Relaxed surfaces of ZnSnN2 (P3m1)

Miller indices refer to the conventional cell with roughly a = 3.3 Å, c = 5.5 Å. A slab's termination, or an adsorbate's site, needn't be the most stable one. Unless it was free, the lattice is the bulk crystal's, which may come from another functional.

A (10-11) slab (24 N, 12 Sn and 12 Zn atoms), relaxed in r2SCAN with the first 16 atoms held:
48
Lattice="3.2311 0 0 0 12.137 0 0 0 27.5841" pbc="T T F"
N 0 0.472 12.106
N 1.616 6.541 12.106
Sn 0 5.224 12.473
Sn 1.616 11.292 12.473
N 1.616 3.564 12.662
N 0 9.633 12.662
Zn 0 2.183 12.995
Zn 1.616 8.252 12.995
N 0 5.25 14.589
N 1.616 11.319 14.589
Sn 1.616 3.933 14.956
Sn 0 10.002 14.956
N 0 2.274 15.145
N 1.616 8.342 15.145
Zn 1.616 0.893 15.478
Zn 0 6.961 15.478
N 2.778 3.064 6.948
N 2.069 9.133 6.948
Zn 2.884 4.932 7.353
Zn 1.962 11.001 7.353
Sn 1.156 1.985 7.534
Sn 0.46 8.054 7.534
N 1.259 6.059 7.702
N 0.356 12.128 7.702
N 1.584 1.726 9.605
N 0.031 7.794 9.605
Sn 3.229 0.333 9.917
Sn 1.618 6.401 9.917
N 3.196 4.805 10.335
N 1.65 10.873 10.335
Zn 1.63 3.451 10.453
Zn 3.217 9.519 10.453
N 1.616 3.943 17.115
N 0 10.011 17.115
Sn 0 2.628 17.407
Sn 1.616 8.697 17.407
N 1.615 1.007 17.702
N 0.001 7.075 17.702
Zn 1.615 5.677 17.909
Zn 0 11.746 17.909
N 0 2.637 19.707
N 1.616 8.706 19.707
Sn 1.615 1.265 19.891
Sn 0 7.334 19.891
N 1.616 5.741 20.051
N 0 11.81 20.051
Zn 0 4.478 20.197
Zn 1.616 10.546 20.197

A (11-20) slab (14 N, 7 Sn and 7 Zn atoms), relaxed in r2SCAN:
28
Lattice="5.3849 0 0 0 5.5964 0 0 0 23.9733" pbc="T T F"
Zn 5.074 0.669 6.902
N 3.403 5.453 6.995
N 1.05 1.922 7.341
Sn 2.365 3.672 7.268
Sn 2.432 0.825 8.663
N 3.48 2.676 8.719
N 1.155 4.587 8.82
Zn 5.382 2.842 8.86
N 3.481 5.547 10.339
N 1.092 1.819 10.412
Sn 2.492 3.668 10.385
Zn 0.02 5.593 10.389
Sn 2.486 0.872 11.987
Zn 0.041 2.75 11.987
N 3.498 2.741 11.987
N 1.1 4.628 11.987
N 1.092 1.819 13.561
Sn 2.492 3.668 13.588
N 3.481 5.547 13.635
Zn 0.02 5.593 13.584
Zn 5.382 2.842 15.114
N 1.155 4.587 15.154
Sn 2.432 0.825 15.31
N 3.48 2.676 15.254
N 1.05 1.922 16.632
Sn 2.365 3.672 16.705
N 3.403 5.453 16.979
Zn 5.074 0.669 17.071

A (20-21) slab (32 N, 16 Sn and 16 Zn atoms), relaxed in r2SCAN with the first 24 atoms held:
64
Lattice="3.2311 0 0 0 22.2546 0 0 0 24.9647" pbc="T T F"
Sn 0 1.424 10.5
Sn 1.616 12.551 10.5
N 0 10.976 11.054
N 1.616 22.103 11.054
N 1.616 7.838 11.202
N 0 18.965 11.202
Zn 1.616 9.704 11.687
Zn 0 20.831 11.687
Sn 0 6.636 11.854
Sn 1.616 17.763 11.854
N 1.616 5.06 12.408
N 0 16.188 12.408
N 0 1.922 12.557
N 1.616 13.05 12.557
Zn 0 3.789 13.042
Zn 1.616 14.916 13.042
Sn 1.616 0.72 13.208
Sn 0 11.848 13.208
N 1.616 10.272 13.762
N 0 21.399 13.762
N 0 7.134 13.911
N 1.616 18.261 13.911
Zn 0 9.001 14.396
Zn 1.616 20.128 14.396
N 3.053 3.241 7.032
N 1.793 14.369 7.032
Sn 1.455 2.161 7.778
Sn 0.16 13.288 7.778
Zn 3.152 4.727 8.104
Zn 1.695 15.854 8.104
N 3.002 8.555 8.325
N 1.844 19.682 8.325
N 0.139 0.589 8.42
N 1.477 11.716 8.42
Zn 3.108 10.447 8.581
Zn 1.739 21.574 8.581
Sn 1.387 7.638 9.102
Sn 0.228 18.765 9.102
N 0.359 5.81 9.554
N 1.257 16.938 9.554
N 1.628 2.662 9.862
N 3.219 13.789 9.862
Zn 1.553 4.455 10.467
Zn 0.063 15.583 10.467
Sn 1.618 5.935 14.641
Sn 3.229 17.062 14.641
N 0.012 4.457 15.065
N 1.604 15.584 15.065
N 1.666 1.139 15.366
N 3.18 12.266 15.366
Zn 2.187 2.877 15.888
Sn 1.551 10.903 15.888
Zn 2.66 14.004 15.888
Sn 0.064 22.031 15.888
N 3.142 9.636 16.397
N 1.705 20.763 16.397
N 1.344 6.655 16.749
N 0.272 17.782 16.749
Zn 2.962 7.807 16.907
Zn 1.884 18.934 16.907
Sn 0.51 4.823 17.318
Sn 1.105 15.95 17.318
N 2.128 3.691 17.74
N 2.719 14.819 17.74

A (10-12) slab (14 N, 7 Sn and 7 Zn atoms), relaxed in r2SCAN with the first 12 atoms held:
28
Lattice="3.2311 0 0 0 7.7664 0 0 0 26.4714" pbc="T T F"
Zn 0 3.722 11.02
N 1.616 5.137 11.146
Sn 0 6.77 11.497
N 1.616 0.369 11.571
Zn 1.616 1.706 12.96
N 0 3.121 13.086
Sn 1.616 4.754 13.437
N 0 6.119 13.511
Zn 0 7.456 14.901
N 1.616 1.105 15.026
Sn 0 2.737 15.378
N 1.616 4.102 15.451
Zn 0 0.201 7.286
N 1.616 1.368 7.361
N 1.616 4.422 7.538
Sn 0 3.176 7.674
Zn 1.616 5.74 8.967
N 0 7.113 9.184
Sn 1.616 1.053 9.579
N 0 2.401 9.646
Zn 1.616 5.499 16.77
N 0 6.888 16.924
Sn 1.616 0.747 17.407
N 0 2.106 17.433
Zn 0 3.616 18.605
N 1.616 4.848 18.809
Sn 0 6.457 19.135
N 1.616 7.733 19.393

A (11-20) slab (28 N, 14 Sn and 14 Zn atoms), relaxed in r2SCAN:
56
Lattice="5.5964 0 0 0 10.7697 0 0 0 25.5888" pbc="T T F"
N 5.387 2.009 6.854
N 2.057 4.282 7.131
Sn 3.679 3.058 7.167
Zn 5.13 0.323 7.544
Zn 2.954 5.617 8.208
Sn 0.852 3.071 8.426
N 2.84 7.418 8.64
N 2.683 1.928 8.65
N 5.114 9.66 8.686
N 4.637 4.306 8.781
Sn 1.062 8.334 8.897
Zn 2.418 0.313 9.409
N 5.56 1.925 10.172
Zn 0.128 5.336 10.243
Sn 3.69 3.029 10.292
Sn 3.775 8.224 10.349
Zn 5.421 0.03 10.412
N 0.046 7.262 10.381
N 2.054 9.587 10.415
N 1.839 4.243 10.558
Sn 0.914 2.797 11.842
N 2.822 1.831 11.897
N 4.756 9.646 11.878
N 4.657 4.258 11.996
Zn 2.806 5.36 11.955
N 2.825 7.286 12.039
Sn 0.931 8.274 12.088
Zn 2.915 10.681 12.189
Zn 0.117 5.296 13.4
N 0.026 1.901 13.55
Sn 3.729 2.889 13.501
N 1.859 9.642 13.593
Zn 0.008 10.745 13.634
N 1.957 4.261 13.711
N 0.023 7.215 13.692
Sn 3.712 8.182 13.747
N 4.638 9.628 15.031
N 2.844 1.877 15.208
Sn 0.977 2.839 15.239
N 4.852 4.203 15.173
Zn 2.623 5.415 15.176
Sn 0.892 8.414 15.296
Zn 2.927 10.721 15.346
N 2.761 7.31 15.416
Zn 5.216 5.698 16.18
Sn 3.86 2.95 16.692
N 1.838 9.69 16.808
N 0.042 2.033 16.949
N 2.315 4.275 16.903
N 5.482 7.313 16.938
Sn 3.65 8.456 17.163
Zn 0.156 0.232 17.381
Zn 2.332 5.708 18.045
Sn 0.881 8.443 18.422
N 4.855 9.667 18.457
N 2.588 7.393 18.735
